Relaxed crystal structures

CuAlSi2P4 (I-42m), relaxed in r2SCAN:
{"group": "I-42m", "cell": {"a": 5.229, "c": 10.793}, "sites": [["Cu", "2a", 0, 0, 0], ["Al", "2b", 0, 0, 0.5], ["Si", "4d", 0, 0.5, 0.25], ["P", "8i", 0.2424, 0.2424, 0.1263]]}

CuAlSi2P4 (P-42m), relaxed in r2SCAN:
{"group": "P-42m", "cell": {"a": 5.228, "c": 5.394}, "sites": [["Cu", "1a", 0, 0, 0], ["Al", "1d", 0.5, 0.5, 0], ["Si", "2f", 0.5, 0, 0.5], ["P", "4n", 0.2411, 0.2411, 0.2525]]}

CuAlGeSiP4 (I-4), relaxed in r2SCAN:
{"group": "I-4", "cell": {"a": 5.288, "c": 10.827}, "sites": [["Cu", "2a", 0, 0, 0], ["Al", "2b", 0, 0, 0.5], ["Si", "2c", 0, 0.5, 0.25], ["Ge", "2d", 0, 0.5, 0.75], ["P", "8g", 0.235, 0.249, 0.1235]]}

CuAlSi2P4 (Pmn21), relaxed in r2SCAN:
{"group": "Pmn2_1", "cell": {"a": 7.35, "b": 6.519, "c": 6.168}, "sites": [["Cu", "2a", 0, 0.8339, 0], ["Al", "2a", 0, 0.1707, 0.4936], ["Si", "4b", 0.2502, 0.3425, -0.0072], ["P", "2a", 0, 0.8276, 0.3658], ["P", "2a", 0, 0.1649, 0.8796], ["P", "4b", 0.259, 0.337, 0.361]]}

CuAlGeSiP4 (I-4), relaxed in r2SCAN:
{"group": "I-4", "cell": {"a": 5.355, "c": 10.566}, "sites": [["Cu", "2a", 0, 0, 0], ["Al", "2c", 0, 0.5, 0.25], ["Ge", "2b", 0, 0, 0.5], ["Si", "2d", 0, 0.5, 0.75], ["P", "8g", 0.2466, 0.2643, 0.6231]]}

CuAlGeSiP4 (Pc), relaxed in r2SCAN:
{"group": "Pn", "cell": {"a": 7.536, "b": 6.475, "c": 6.214, "beta": 89.89}, "sites": [["Cu", "2a", 0.625, 0.8354, 0], ["Al", "2a", 0.8762, 0.3393, 0.9952], ["Ge", "2a", 0.127, 0.8259, 0.995], ["Si", "2a", 0.3747, 0.3296, 0.9951], ["P", "2a", 0.6333, 0.8357, 0.3642], ["P", "2a", 0.8834, 0.3409, 0.3785], ["P", "2a", 0.1181, 0.8355, 0.3736], ["P", "2a", 0.3689, 0.3202, 0.3609]]}

CuAlGeSiP4 (Pc), relaxed in r2SCAN:
{"group": "Pn", "cell": {"a": 7.436, "b": 6.555, "c": 6.217, "beta": 90}, "sites": [["Cu", "2a", 0, 0.8336, 0], ["Al", "2a", -0.001, 0.1708, 0.4945], ["Si", "2a", 0.2493, 0.3389, 0.9938], ["Ge", "2a", 0.7488, 0.3435, 0.9948], ["P", "2a", 0.9931, 0.8309, 0.363], ["P", "2a", 0.0048, 0.1614, 0.8776], ["P", "2a", 0.2584, 0.3268, 0.3587], ["P", "2a", 0.7404, 0.3387, 0.3729]]}
